Relaxed structures from a DFT study of the ligand transfer O* + NbF5 → O-NbF4* + F*, which hands F to a top W atom (originally bonded to 5 O) on bare monoclinic WO3(001)

They can include metastable forms and reference structures, such as a clean host or a free molecule. Learned potentials proposed many of the starting structures, and made any amorphous part.

A slab (F5NbO96W32), relaxed in r2SCAN+rVV10 with the first 64 atoms held:
134
Lattice="10.4162 0 0 -0.0416 10.4161 0 0 0 32.5" pbc="T T F"
O 4.424 1.112 6
O 9.318 1.441 6.007
O 9.612 6.32 6
O 4.089 6.649 6.007
W 4.149 1.048 7.661
W 9.277 1.123 7.662
O 8.126 4.812 7.746
O 2.88 4.854 7.699
W 4.048 6.331 7.662
W 9.336 6.256 7.661
O 2.897 10.02 7.746
O 8.067 10.062 7.699
O 2.665 2.281 7.782
O 5.561 5.127 7.781
O 7.852 7.489 7.782
O 0.332 10.335 7.781
O 7.856 2.3 8.171
O 0.109 2.528 8.24
O 5.28 2.561 8.194
O 0.368 5.108 8.168
O 2.628 7.508 8.171
O 5.297 7.737 8.24
O 0.051 7.769 8.194
O 5.555 10.316 8.168
W 1.564 3.659 8.407
W 6.673 3.763 8.408
W 6.751 8.867 8.407
W 1.444 8.971 8.408
O 9.296 0.739 9.964
O 3.805 1.02 9.976
O 4.067 5.947 9.964
O 8.992 6.228 9.976
O 1.916 3.687 10.095
O 6.723 4.072 10.104
O 7.103 8.895 10.095
O 1.494 9.28 10.104
W 4.215 0.994 11.665
W 9.344 1.102 11.664
O 0.459 2.131 11.727
O 5.624 2.179 11.666
O 8.207 2.538 11.728
O 0.05 4.708 11.725
W 9.402 6.202 11.665
W 4.115 6.31 11.664
O 5.646 7.339 11.727
O 0.395 7.387 11.666
O 2.979 7.746 11.728
O 5.237 9.916 11.725
O 3.039 2.491 12.233
O 5.211 4.751 12.222
O 2.626 5.152 12.223
O 8.226 7.699 12.233
O -0.018 9.959 12.222
O 7.813 10.36 12.223
W 1.601 3.622 12.293
W 6.707 3.693 12.293
O 7.883 5.107 12.284
W 6.788 8.83 12.293
W 1.478 8.902 12.293
O 2.654 10.315 12.284
O 4.554 1.029 13.857
O 9.432 1.367 13.868
O 9.741 6.237 13.857
O 4.203 6.575 13.868
O 6.736 3.244 13.974
O 1.2 3.587 13.986
O 1.51 8.461 13.98
O 6.389 8.789 13.986
W 9.463 0.912 15.548
W 4.154 0.983 15.549
O 3.068 4.715 15.544
W 4.243 6.117 15.546
O 8.252 9.919 15.541
O 2.72 2.123 15.601
O 8.326 4.661 15.594
O 5.751 5.081 15.601
W 9.341 6.18 15.561
O 7.921 7.336 15.634
O 3.097 9.873 15.596
O 0.517 10.288 15.618
O 7.966 2.078 16.109
O 5.291 2.493 16.126
O 0.496 5.121 16.116
O 2.742 7.291 16.115
O 0.08 7.7 16.137
O 5.677 10.335 16.095
O 0.131 2.437 16.182
W 6.821 3.505 16.17
W 1.542 3.609 16.172
O 5.32 7.645 16.179
W 1.598 8.714 16.161
W 6.724 8.826 16.176
O 9.426 0.531 17.71
O 3.848 0.908 17.741
O 4.242 5.726 17.72
O 9.044 6.095 17.757
O 1.988 3.57 17.851
O 6.884 3.893 17.863
O 7.108 8.84 17.868
O 1.692 9.12 17.872
W 9.49 0.837 19.407
W 4.226 0.985 19.425
W 4.285 6.026 19.42
O 0.463 7.325 19.353
O 5.664 2.092 19.531
W 9.435 6.187 19.452
O 0.484 2.015 19.636
O 8.329 2.32 19.623
O 0.184 4.673 19.561
O 3.09 7.526 19.604
O 5.644 7.258 19.663
O 5.325 9.927 19.739
O 5.385 4.674 20.04
O 8.269 7.569 19.957
W 1.692 8.714 20.006
O 0.143 9.861 19.969
O 3.099 2.313 20.073
W 1.59 3.562 20.148
O 2.819 5.01 20.085
O 8.069 4.968 20.129
O 2.813 10.161 20.141
O 7.996 10.237 20.109
W 6.944 3.512 20.154
W 6.802 8.769 20.186
F 9.964 6.28 21.583
O 1.487 8.267 21.692
O 6.873 3.148 21.799
O 1.277 3.511 21.801
O 6.562 8.661 21.85
F 9.502 8.636 22.609
F 1.695 6.098 23.104
Nb 0.282 7.31 23.169
F 9.563 6.365 24.262
F 1.044 8.364 24.471

A slab (F5NbO96W32), relaxed in r2SCAN+rVV10 with the first 64 atoms held:
134
Lattice="10.4162 0 0 -0.0416 10.4161 0 0 0 32.5" pbc="T T F"
O 4.424 1.112 6
O 9.318 1.441 6.007
O 9.612 6.32 6
O 4.089 6.649 6.007
W 4.149 1.048 7.661
W 9.277 1.123 7.662
O 8.126 4.812 7.746
O 2.88 4.854 7.699
W 4.048 6.331 7.662
W 9.336 6.256 7.661
O 2.897 10.02 7.746
O 8.067 10.062 7.699
O 2.665 2.281 7.782
O 5.561 5.127 7.781
O 7.852 7.489 7.782
O 0.332 10.335 7.781
O 7.856 2.3 8.171
O 0.109 2.528 8.24
O 5.28 2.561 8.194
O 0.368 5.108 8.168
O 2.628 7.508 8.171
O 5.297 7.737 8.24
O 0.051 7.769 8.194
O 5.555 10.316 8.168
W 1.564 3.659 8.407
W 6.673 3.763 8.408
W 6.751 8.867 8.407
W 1.444 8.971 8.408
O 9.296 0.739 9.964
O 3.805 1.02 9.976
O 4.067 5.947 9.964
O 8.992 6.228 9.976
O 1.916 3.687 10.095
O 6.723 4.072 10.104
O 7.103 8.895 10.095
O 1.494 9.28 10.104
W 4.215 0.994 11.665
W 9.344 1.102 11.664
O 0.459 2.131 11.727
O 5.624 2.179 11.666
O 8.207 2.538 11.728
O 0.05 4.708 11.725
W 9.402 6.202 11.665
W 4.115 6.31 11.664
O 5.646 7.339 11.727
O 0.395 7.387 11.666
O 2.979 7.746 11.728
O 5.237 9.916 11.725
O 3.039 2.491 12.233
O 5.211 4.751 12.222
O 2.626 5.152 12.223
O 8.226 7.699 12.233
O -0.018 9.959 12.222
O 7.813 10.36 12.223
W 1.601 3.622 12.293
W 6.707 3.693 12.293
O 7.883 5.107 12.284
W 6.788 8.83 12.293
W 1.478 8.902 12.293
O 2.654 10.315 12.284
O 4.554 1.029 13.857
O 9.432 1.367 13.868
O 9.741 6.237 13.857
O 4.203 6.575 13.868
O 6.738 3.257 13.976
O 1.204 3.589 13.992
O 1.503 8.464 13.976
O 6.383 8.793 13.985
W 9.444 0.914 15.548
W 4.154 0.982 15.549
O 3.069 4.707 15.545
W 4.225 6.128 15.55
O 8.245 9.92 15.521
O 2.715 2.116 15.594
O 8.326 4.673 15.636
O 5.741 5.089 15.623
W 9.341 6.199 15.563
O 7.91 7.335 15.603
O 3.095 9.872 15.596
O 0.503 10.295 15.635
O 7.959 2.088 16.101
O 5.285 2.491 16.109
O 0.502 5.114 16.127
O 2.736 7.291 16.097
O 0.072 7.698 16.127
O 5.679 10.333 16.113
O 0.129 2.443 16.181
W 6.808 3.518 16.177
W 1.537 3.604 16.156
O 5.321 7.65 16.186
W 1.593 8.728 16.175
W 6.725 8.823 16.172
O 9.377 0.545 17.712
O 3.844 0.905 17.735
O 4.199 5.783 17.717
O 9.051 6.165 17.767
O 2.001 3.537 17.851
O 6.832 3.868 17.878
O 7.175 8.817 17.851
O 1.684 9.107 17.868
W 4.23 0.866 19.419
W 9.457 0.879 19.404
O 0.182 4.633 19.391
W 4.278 6.117 19.41
W 9.463 6.097 19.458
O 0.465 7.309 19.502
O 5.699 7.268 19.547
O 0.461 2.038 19.563
O 5.586 2.101 19.635
O 5.362 9.895 19.596
O 8.272 2.317 19.665
O 3.106 7.538 19.744
W 1.676 3.531 20.002
O 2.777 5.004 19.978
O 0.124 9.915 20.018
O 3.056 2.312 20.082
O 5.336 4.734 20.087
O 8.037 4.958 20.073
O 8.319 7.543 20.069
O 7.99 10.234 20.12
W 6.85 3.522 20.176
W 1.613 8.716 20.169
W 6.889 8.717 20.159
O 2.827 10.186 20.158
F 10.014 5.947 21.587
O 1.203 3.64 21.69
O 6.814 3.216 21.831
O 1.511 8.429 21.824
O 6.497 8.653 21.798
F 1.986 5.836 22.76
F 9.354 3.812 22.938
Nb 0.392 4.954 23.172
F 10.047 6.217 24.266
F 1.141 3.932 24.506

A slab (F5NbO96W32), relaxed in r2SCAN+rVV10 with the first 64 atoms held:
134
Lattice="10.4162 0 0 -0.0416 10.4161 0 0 0 32.5" pbc="T T F"
O 4.424 1.112 6
O 9.318 1.441 6.007
O 9.612 6.32 6
O 4.089 6.649 6.007
W 4.149 1.048 7.661
W 9.277 1.123 7.662
O 8.126 4.812 7.746
O 2.88 4.854 7.699
W 4.048 6.331 7.662
W 9.336 6.256 7.661
O 2.897 10.02 7.746
O 8.067 10.062 7.699
O 2.665 2.281 7.782
O 5.561 5.127 7.781
O 7.852 7.489 7.782
O 0.332 10.335 7.781
O 7.856 2.3 8.171
O 0.109 2.528 8.24
O 5.28 2.561 8.194
O 0.368 5.108 8.168
O 2.628 7.508 8.171
O 5.297 7.737 8.24
O 0.051 7.769 8.194
O 5.555 10.316 8.168
W 1.564 3.659 8.407
W 6.673 3.763 8.408
W 6.751 8.867 8.407
W 1.444 8.971 8.408
O 9.296 0.739 9.964
O 3.805 1.02 9.976
O 4.067 5.947 9.964
O 8.992 6.228 9.976
O 1.916 3.687 10.095
O 6.723 4.072 10.104
O 7.103 8.895 10.095
O 1.494 9.28 10.104
W 4.215 0.994 11.665
W 9.344 1.102 11.664
O 0.459 2.131 11.727
O 5.624 2.179 11.666
O 8.207 2.538 11.728
O 0.05 4.708 11.725
W 9.402 6.202 11.665
W 4.115 6.31 11.664
O 5.646 7.339 11.727
O 0.395 7.387 11.666
O 2.979 7.746 11.728
O 5.237 9.916 11.725
O 3.039 2.491 12.233
O 5.211 4.751 12.222
O 2.626 5.152 12.223
O 8.226 7.699 12.233
O -0.018 9.959 12.222
O 7.813 10.36 12.223
W 1.601 3.622 12.293
W 6.707 3.693 12.293
O 7.883 5.107 12.284
W 6.788 8.83 12.293
W 1.478 8.902 12.293
O 2.654 10.315 12.284
O 4.554 1.029 13.857
O 9.432 1.367 13.868
O 9.741 6.237 13.857
O 4.203 6.575 13.868
O 6.738 3.257 13.976
O 1.204 3.589 13.992
O 1.503 8.464 13.976
O 6.383 8.793 13.985
W 9.443 0.915 15.548
W 4.154 0.981 15.549
O 3.069 4.708 15.546
W 4.224 6.129 15.55
O 8.245 9.92 15.521
O 2.716 2.116 15.594
O 8.326 4.674 15.636
O 5.74 5.089 15.624
W 9.341 6.199 15.562
O 7.911 7.336 15.604
O 3.094 9.872 15.596
O 0.503 10.296 15.636
O 7.96 2.089 16.101
O 5.286 2.491 16.11
O 0.501 5.114 16.127
O 2.735 7.292 16.096
O 0.072 7.698 16.128
O 5.678 10.333 16.114
O 0.13 2.443 16.181
W 6.808 3.519 16.177
W 1.537 3.605 16.156
O 5.321 7.65 16.186
W 1.592 8.729 16.175
W 6.726 8.823 16.173
O 9.377 0.548 17.713
O 3.842 0.906 17.736
O 4.197 5.785 17.718
O 9.05 6.165 17.771
O 2 3.538 17.852
O 6.833 3.868 17.879
O 7.175 8.817 17.852
O 1.683 9.107 17.869
W 4.229 0.866 19.419
W 9.457 0.881 19.406
O 0.182 4.633 19.395
W 4.277 6.119 19.41
W 9.462 6.096 19.461
O 0.464 7.309 19.505
O 5.699 7.268 19.548
O 0.461 2.038 19.565
O 5.586 2.1 19.634
O 5.361 9.895 19.596
O 8.271 2.318 19.667
O 3.106 7.539 19.745
W 1.676 3.532 20.004
O 2.776 5.006 19.98
O 0.122 9.916 20.02
O 3.056 2.313 20.081
O 5.334 4.734 20.086
O 8.035 4.958 20.076
O 8.317 7.544 20.072
O 7.988 10.235 20.121
W 6.848 3.522 20.178
W 1.611 8.716 20.171
W 6.888 8.719 20.16
O 2.826 10.187 20.158
F 10.013 5.946 21.591
O 1.205 3.639 21.693
O 6.809 3.215 21.832
O 1.511 8.43 21.825
O 6.496 8.655 21.799
F 1.98 5.835 22.772
F 9.352 3.804 22.931
Nb 0.387 4.948 23.175
F 10.032 6.206 24.269
F 1.132 3.924 24.51

A slab (F5NbO96W32), relaxed in r2SCAN+rVV10 with the first 64 atoms held:
134
Lattice="10.4162 0 0 -0.0416 10.4161 0 0 0 32.5" pbc="T T F"
O 4.424 1.112 6
O 9.318 1.441 6.007
O 9.612 6.32 6
O 4.089 6.649 6.007
W 4.149 1.048 7.661
W 9.277 1.123 7.662
O 8.126 4.812 7.746
O 2.88 4.854 7.699
W 4.048 6.331 7.662
W 9.336 6.256 7.661
O 2.897 10.02 7.746
O 8.067 10.062 7.699
O 2.665 2.281 7.782
O 5.561 5.127 7.781
O 7.852 7.489 7.782
O 0.332 10.335 7.781
O 7.856 2.3 8.171
O 0.109 2.528 8.24
O 5.28 2.561 8.194
O 0.368 5.108 8.168
O 2.628 7.508 8.171
O 5.297 7.737 8.24
O 0.051 7.769 8.194
O 5.555 10.316 8.168
W 1.564 3.659 8.407
W 6.673 3.763 8.408
W 6.751 8.867 8.407
W 1.444 8.971 8.408
O 9.296 0.739 9.964
O 3.805 1.02 9.976
O 4.067 5.947 9.964
O 8.992 6.228 9.976
O 1.916 3.687 10.095
O 6.723 4.072 10.104
O 7.103 8.895 10.095
O 1.494 9.28 10.104
W 4.215 0.994 11.665
W 9.344 1.102 11.664
O 0.459 2.131 11.727
O 5.624 2.179 11.666
O 8.207 2.538 11.728
O 0.05 4.708 11.725
W 9.402 6.202 11.665
W 4.115 6.31 11.664
O 5.646 7.339 11.727
O 0.395 7.387 11.666
O 2.979 7.746 11.728
O 5.237 9.916 11.725
O 3.039 2.491 12.233
O 5.211 4.751 12.222
O 2.626 5.152 12.223
O 8.226 7.699 12.233
O -0.018 9.959 12.222
O 7.813 10.36 12.223
W 1.601 3.622 12.293
W 6.707 3.693 12.293
O 7.883 5.107 12.284
W 6.788 8.83 12.293
W 1.478 8.902 12.293
O 2.654 10.315 12.284
O 4.554 1.029 13.857
O 9.432 1.367 13.868
O 9.741 6.237 13.857
O 4.203 6.575 13.868
O 6.745 3.232 13.969
O 1.19 3.597 13.981
O 1.519 8.452 13.984
O 6.386 8.801 13.984
W 4.136 0.994 15.542
O 2.703 2.122 15.547
O 3.083 4.718 15.529
W 4.272 6.111 15.542
W 9.484 0.921 15.556
O 8.326 4.65 15.603
O 5.767 5.08 15.573
W 9.324 6.178 15.578
O 7.911 7.338 15.613
O 3.103 9.859 15.574
O 8.264 9.928 15.566
O 0.532 10.296 15.594
O 7.968 2.066 16.133
O 5.279 2.495 16.094
W 1.548 3.629 16.147
O 0.507 5.132 16.107
O 2.736 7.286 16.132
O 0.085 7.721 16.108
W 1.606 8.703 16.107
O 5.667 10.34 16.099
O 0.133 2.45 16.174
W 6.822 3.485 16.162
O 5.312 7.65 16.156
W 6.72 8.842 16.158
O 9.517 0.553 17.749
O 3.786 0.958 17.69
O 4.297 5.716 17.719
O 9.07 6.133 17.737
O 2.046 3.582 17.808
O 7.083 8.823 17.849
O 1.673 9.158 17.848
O 6.822 3.867 17.852
O 0.084 7.722 19.343
W 9.477 0.941 19.439
W 4.031 0.976 19.401
O 0.49 5.06 19.398
W 4.337 6.032 19.418
O 0.182 2.393 19.484
W 9.209 6.144 19.523
O 7.968 2.032 19.585
O 2.719 7.217 19.601
O 5.242 7.61 19.622
O 5.301 2.406 19.668
O 5.565 10.304 19.659
W 1.583 8.591 19.784
O 8.303 4.612 19.945
O 7.832 7.292 19.895
O 3.054 9.899 19.933
O 2.758 2.131 19.999
O 8.234 9.949 20.002
W 6.801 3.409 20.148
W 1.524 3.72 20.065
O 3.122 4.791 20.133
O 5.727 5.047 20.056
W 6.717 8.89 20.126
O 0.42 10.238 20.116
F 9.824 6.325 21.313
O 1.432 8.598 21.646
O 1.123 3.716 21.7
F 9.633 1.125 21.754
O 6.824 3.18 21.816
O 6.451 8.828 21.788
F 1.855 0.853 22.312
F 9.259 9 22.317
Nb 0.371 10.069 22.31
F 0.434 10.025 24.147

A slab (F5NbO96W32), relaxed in r2SCAN+rVV10 with the first 64 atoms held:
134
Lattice="10.4162 0 0 -0.0416 10.4161 0 0 0 32.5" pbc="T T F"
O 4.424 1.112 6
O 9.318 1.441 6.007
O 9.612 6.32 6
O 4.089 6.649 6.007
W 4.149 1.048 7.661
W 9.277 1.123 7.662
O 8.126 4.812 7.746
O 2.88 4.854 7.699
W 4.048 6.331 7.662
W 9.336 6.256 7.661
O 2.897 10.02 7.746
O 8.067 10.062 7.699
O 2.665 2.281 7.782
O 5.561 5.127 7.781
O 7.852 7.489 7.782
O 0.332 10.335 7.781
O 7.856 2.3 8.171
O 0.109 2.528 8.24
O 5.28 2.561 8.194
O 0.368 5.108 8.168
O 2.628 7.508 8.171
O 5.297 7.737 8.24
O 0.051 7.769 8.194
O 5.555 10.316 8.168
W 1.564 3.659 8.407
W 6.673 3.763 8.408
W 6.751 8.867 8.407
W 1.444 8.971 8.408
O 9.296 0.739 9.964
O 3.805 1.02 9.976
O 4.067 5.947 9.964
O 8.992 6.228 9.976
O 1.916 3.687 10.095
O 6.723 4.072 10.104
O 7.103 8.895 10.095
O 1.494 9.28 10.104
W 4.215 0.994 11.665
W 9.344 1.102 11.664
O 0.459 2.131 11.727
O 5.624 2.179 11.666
O 8.207 2.538 11.728
O 0.05 4.708 11.725
W 9.402 6.202 11.665
W 4.115 6.31 11.664
O 5.646 7.339 11.727
O 0.395 7.387 11.666
O 2.979 7.746 11.728
O 5.237 9.916 11.725
O 3.039 2.491 12.233
O 5.211 4.751 12.222
O 2.626 5.152 12.223
O 8.226 7.699 12.233
O -0.018 9.959 12.222
O 7.813 10.36 12.223
W 1.601 3.622 12.293
W 6.707 3.693 12.293
O 7.883 5.107 12.284
W 6.788 8.83 12.293
W 1.478 8.902 12.293
O 2.654 10.315 12.284
O 4.554 1.029 13.857
O 9.432 1.367 13.868
O 9.741 6.237 13.857
O 4.203 6.575 13.868
O 6.75 3.234 13.969
O 1.184 3.598 13.98
O 1.522 8.456 13.985
O 6.382 8.801 13.984
W 4.134 1.004 15.542
O 2.697 2.126 15.537
O 3.079 4.719 15.521
W 4.269 6.109 15.542
W 9.478 0.921 15.557
O 8.329 4.651 15.614
O 5.769 5.082 15.575
W 9.323 6.184 15.577
O 7.906 7.336 15.606
O 3.102 9.866 15.59
O 8.262 9.927 15.557
O 0.53 10.297 15.597
O 7.964 2.064 16.131
O 5.278 2.504 16.08
W 1.542 3.631 16.146
O 0.507 5.137 16.107
O 2.733 7.289 16.128
O 0.082 7.726 16.101
W 1.604 8.707 16.106
O 5.664 10.344 16.105
O 0.129 2.451 16.178
W 6.825 3.489 16.164
O 5.308 7.651 16.16
W 6.714 8.843 16.153
O 3.791 1.009 17.684
O 4.286 5.701 17.707
O 9.08 6.151 17.747
O 9.508 0.545 17.752
O 2.045 3.588 17.805
O 7.101 8.817 17.838
O 6.822 3.854 17.857
O 1.662 9.152 17.854
O 0.518 7.31 19.307
W 4.088 0.98 19.388
O 0.165 4.649 19.424
W 4.361 5.953 19.415
W 9.531 0.893 19.454
O 0.58 2.018 19.546
W 9.257 6.14 19.53
O 5.705 1.994 19.62
O 8.398 2.383 19.584
O 5.674 7.208 19.646
O 5.283 9.917 19.591
O 3.174 7.555 19.661
W 1.696 8.563 19.773
O 8.244 7.625 19.902
O 3.162 2.416 20.025
O 7.949 4.953 20.006
O 2.808 5.092 20.036
O 2.773 10.201 19.951
O 7.953 10.272 19.973
W 1.545 3.638 20.073
O 5.362 4.589 20.071
W 6.743 8.854 20.108
O 0.14 9.862 20.103
W 6.883 3.351 20.152
F 9.924 6.226 21.312
O 1.487 8.524 21.638
F 9.639 1.018 21.727
O 1.224 3.616 21.724
O 6.932 3.094 21.815
O 6.466 8.783 21.769
F 1.711 0.813 22.218
Nb 0.337 9.913 22.299
F 9.161 8.953 22.389
F 0.524 9.805 24.125

A slab (F5NbO96W32), relaxed in r2SCAN+rVV10 with the first 64 atoms held:
134
Lattice="10.4162 0 0 -0.0416 10.4161 0 0 0 32.5" pbc="T T F"
O 4.424 1.112 6
O 9.318 1.441 6.007
O 9.612 6.32 6
O 4.089 6.649 6.007
W 4.149 1.048 7.661
W 9.277 1.123 7.662
O 8.126 4.812 7.746
O 2.88 4.854 7.699
W 4.048 6.331 7.662
W 9.336 6.256 7.661
O 2.897 10.02 7.746
O 8.067 10.062 7.699
O 2.665 2.281 7.782
O 5.561 5.127 7.781
O 7.852 7.489 7.782
O 0.332 10.335 7.781
O 7.856 2.3 8.171
O 0.109 2.528 8.24
O 5.28 2.561 8.194
O 0.368 5.108 8.168
O 2.628 7.508 8.171
O 5.297 7.737 8.24
O 0.051 7.769 8.194
O 5.555 10.316 8.168
W 1.564 3.659 8.407
W 6.673 3.763 8.408
W 6.751 8.867 8.407
W 1.444 8.971 8.408
O 9.296 0.739 9.964
O 3.805 1.02 9.976
O 4.067 5.947 9.964
O 8.992 6.228 9.976
O 1.916 3.687 10.095
O 6.723 4.072 10.104
O 7.103 8.895 10.095
O 1.494 9.28 10.104
W 4.215 0.994 11.665
W 9.344 1.102 11.664
O 0.459 2.131 11.727
O 5.624 2.179 11.666
O 8.207 2.538 11.728
O 0.05 4.708 11.725
W 9.402 6.202 11.665
W 4.115 6.31 11.664
O 5.646 7.339 11.727
O 0.395 7.387 11.666
O 2.979 7.746 11.728
O 5.237 9.916 11.725
O 3.039 2.491 12.233
O 5.211 4.751 12.222
O 2.626 5.152 12.223
O 8.226 7.699 12.233
O -0.018 9.959 12.222
O 7.813 10.36 12.223
W 1.601 3.622 12.293
W 6.707 3.693 12.293
O 7.883 5.107 12.284
W 6.788 8.83 12.293
W 1.478 8.902 12.293
O 2.654 10.315 12.284
O 4.554 1.029 13.857
O 9.432 1.367 13.868
O 9.741 6.237 13.857
O 4.203 6.575 13.868
O 6.736 3.231 13.969
O 1.202 3.583 13.984
O 1.51 8.442 13.983
O 6.392 8.784 13.984
W 9.466 0.917 15.548
W 4.156 0.967 15.546
O 3.089 4.711 15.543
O 3.109 9.847 15.538
O 8.269 9.914 15.524
O 2.713 2.099 15.579
O 8.334 4.637 15.595
O 5.772 5.082 15.565
W 4.268 6.107 15.555
W 9.339 6.152 15.579
O 7.925 7.32 15.637
O 0.527 10.303 15.576
O 7.951 2.067 16.118
O 5.272 2.492 16.113
O 0.527 5.121 16.1
O 2.737 7.301 16.128
O 0.09 7.716 16.109
W 1.598 8.708 16.072
O 5.691 10.333 16.075
O 0.123 2.448 16.167
W 6.807 3.489 16.162
W 1.555 3.597 16.153
O 5.332 7.649 16.18
W 6.743 8.824 16.162
O 9.445 0.558 17.708
O 3.842 0.825 17.701
O 4.291 5.747 17.712
O 9.121 6.079 17.743
O 2.023 3.512 17.821
O 6.818 3.894 17.847
O 7.166 8.874 17.842
O 1.649 9.227 17.809
O 0.534 7.286 19.259
O 3.131 7.632 19.291
W 4.193 0.83 19.397
W 9.419 0.959 19.395
O 0.189 4.553 19.432
W 4.254 6.179 19.402
O 5.648 2.05 19.542
O 8.303 2.375 19.526
W 9.402 5.967 19.506
O 5.75 7.254 19.532
O 0.508 1.964 19.691
W 1.522 8.703 19.7
O 5.395 9.904 19.665
O 8.362 7.58 19.908
O 3.161 2.317 20.038
O 7.985 4.936 20.018
O 2.775 5.055 19.954
O 0.148 9.84 19.995
W 1.702 3.528 20.101
W 6.715 3.488 20.129
O 5.327 4.701 20.097
W 6.922 8.706 20.133
O 2.811 10.164 20.063
O 8.05 10.261 20.141
F 10.022 6.197 21.312
O 1.776 8.147 21.531
F 4.063 6.73 21.567
O 6.825 3.129 21.775
O 1.37 3.547 21.753
O 6.613 8.578 21.787
Nb 2.701 7.355 22.905
F 2.515 5.57 23.291
F 4.06 8.379 23.593
F 1.541 7.844 24.255

A slab (F5NbO96W32), relaxed in r2SCAN+rVV10 with the first 64 atoms held:
134
Lattice="10.4162 0 0 -0.0416 10.4161 0 0 0 32.5" pbc="T T F"
O 4.424 1.112 6
O 9.318 1.441 6.007
O 9.612 6.32 6
O 4.089 6.649 6.007
W 4.149 1.048 7.661
W 9.277 1.123 7.662
O 8.126 4.812 7.746
O 2.88 4.854 7.699
W 4.048 6.331 7.662
W 9.336 6.256 7.661
O 2.897 10.02 7.746
O 8.067 10.062 7.699
O 2.665 2.281 7.782
O 5.561 5.127 7.781
O 7.852 7.489 7.782
O 0.332 10.335 7.781
O 7.856 2.3 8.171
O 0.109 2.528 8.24
O 5.28 2.561 8.194
O 0.368 5.108 8.168
O 2.628 7.508 8.171
O 5.297 7.737 8.24
O 0.051 7.769 8.194
O 5.555 10.316 8.168
W 1.564 3.659 8.407
W 6.673 3.763 8.408
W 6.751 8.867 8.407
W 1.444 8.971 8.408
O 9.296 0.739 9.964
O 3.805 1.02 9.976
O 4.067 5.947 9.964
O 8.992 6.228 9.976
O 1.916 3.687 10.095
O 6.723 4.072 10.104
O 7.103 8.895 10.095
O 1.494 9.28 10.104
W 4.215 0.994 11.665
W 9.344 1.102 11.664
O 0.459 2.131 11.727
O 5.624 2.179 11.666
O 8.207 2.538 11.728
O 0.05 4.708 11.725
W 9.402 6.202 11.665
W 4.115 6.31 11.664
O 5.646 7.339 11.727
O 0.395 7.387 11.666
O 2.979 7.746 11.728
O 5.237 9.916 11.725
O 3.039 2.491 12.233
O 5.211 4.751 12.222
O 2.626 5.152 12.223
O 8.226 7.699 12.233
O -0.018 9.959 12.222
O 7.813 10.36 12.223
W 1.601 3.622 12.293
W 6.707 3.693 12.293
O 7.883 5.107 12.284
W 6.788 8.83 12.293
W 1.478 8.902 12.293
O 2.654 10.315 12.284
O 4.554 1.029 13.857
O 9.432 1.367 13.868
O 9.741 6.237 13.857
O 4.203 6.575 13.868
O 6.737 3.231 13.969
O 1.202 3.584 13.984
O 1.51 8.442 13.983
O 6.392 8.785 13.984
W 9.468 0.917 15.548
W 4.154 0.969 15.545
O 3.09 4.71 15.544
O 3.109 9.846 15.539
O 8.269 9.914 15.524
O 2.712 2.099 15.578
O 8.334 4.637 15.596
O 5.772 5.082 15.563
W 4.269 6.107 15.554
W 9.337 6.154 15.579
O 7.924 7.32 15.635
O 0.527 10.303 15.575
O 7.951 2.066 16.119
O 5.271 2.492 16.112
O 0.526 5.121 16.102
O 2.736 7.3 16.128
O 0.09 7.716 16.108
W 1.599 8.707 16.072
O 5.691 10.334 16.076
O 0.123 2.449 16.166
W 6.807 3.489 16.162
W 1.554 3.6 16.153
O 5.332 7.649 16.179
W 6.742 8.826 16.162
O 9.446 0.559 17.708
O 3.842 0.826 17.701
O 4.291 5.746 17.711
O 9.121 6.081 17.743
O 2.023 3.511 17.82
O 6.816 3.894 17.846
O 7.167 8.873 17.842
O 1.648 9.227 17.809
O 0.534 7.287 19.258
O 3.131 7.632 19.289
W 4.194 0.828 19.396
W 9.417 0.96 19.395
O 0.189 4.553 19.429
W 4.253 6.18 19.401
O 5.647 2.051 19.542
O 8.302 2.376 19.523
W 9.404 5.965 19.505
O 5.75 7.254 19.531
O 0.506 1.965 19.692
W 1.52 8.704 19.699
O 5.394 9.904 19.661
O 8.362 7.579 19.909
O 3.16 2.316 20.04
O 7.984 4.937 20.017
O 2.774 5.055 19.952
O 0.146 9.841 19.995
W 1.704 3.526 20.101
W 6.714 3.49 20.128
O 5.326 4.702 20.097
W 6.923 8.704 20.132
O 2.81 10.164 20.062
O 8.048 10.261 20.139
F 10.023 6.196 21.311
O 1.775 8.147 21.53
F 4.061 6.73 21.567
O 6.825 3.129 21.773
O 1.369 3.548 21.753
O 6.612 8.578 21.786
Nb 2.699 7.354 22.905
F 2.512 5.57 23.292
F 4.057 8.378 23.594
F 1.537 7.844 24.253
